Computed properties of Y3Pt2Ni (P21/m)

The starting structure is a guess, made by putting other elements into another crystal's structure, and relaxing or resizing it with learned potentials.

The geometry is from r2SCAN (our DFT code, 500 eV cutoff) under symmetry constraints. Single-point runs followed with the hybrid HSE06 (our DFT code). Values from PBEsol (our DFT code) and the machine-learned potential MACE-MPA-0 follow a separate relaxation.

Computing times, on virtual CPUs of a shared AMD EPYC server
Method | k-points | One run
r2SCAN (our DFT code) | 6×8×3 | 2.1 min on 1 CPU
r2SCAN (VASP) | 6×8×3 | not given
PBEsol (our DFT code) | 6×8×3 | 73 s on 1 CPU
r2SCAN+rVV10 (our DFT code) | 6×8×3 | 43 s on 2 CPUs
HSE06 (our DFT code) | 6×8×3 | 2.5 min on 8 CPUs
HISS (our DFT code) | 6×8×3 | 80 s on 8 CPUs
MACE-MPA-0 | n/a | under 1 s on 1 CPU
One run is the wall time to compute the 12-atom cell from scratch, at fixed geometry with those k-points, plus any analysis of its bands, orbitals and charges, which differs between methods.

The properties listed below are for a state with no moment on Ni. HSE06 tends to make a metal's bands too wide and its moments too large, so a GGA is often nearer to measurement. The density of states is a broadened average over interpolated bands, and can be 20% or more from the value at the Fermi level itself.

The crystal is monoclinic (P21/m). Its primitive cell in POSCAR format:
Y3Pt2Ni
1.0
5.5474 0 0.0155
0 4.3503 0
-1.421 0 10.6957
Ni Y Pt
2 6 4
Direct
0.7175 0.75 0.8605
0.2825 0.25 0.1395
0.0892 0.75 0.285
0.9108 0.25 0.715
0.2399 0.75 0.9547
0.7601 0.25 0.0453
0.3896 0.75 0.622
0.6104 0.25 0.378
0.5644 0.75 0.1887
0.4356 0.25 0.8113
0.8535 0.75 0.5323
0.1465 0.25 0.4677

Property | r2SCAN | HSE06 | PBEsol | MACE-MPA-0
Formation energy (eV/atom) | −1.047 | n/a | −0.959 | −0.988
Volume per atom (Å³) | 21.52 | n/a | 20.87 | 21.92
Bulk modulus (GPa) | n/a | n/a | 101 | 92
Density of states within 0.4 eV of E_F (states/eV per atom) | 0.62 | 0.52 | 0.64 | n/a
Shear modulus (GPa) | n/a | n/a | 31 | 31
Debye temperature from elasticity (K) | n/a | n/a | 221 | 222

It has no band gap in r2SCAN. It has none in HSE06 or HISS either.

At 0 K, PBEsol finds no imaginary vibration at the zone centre.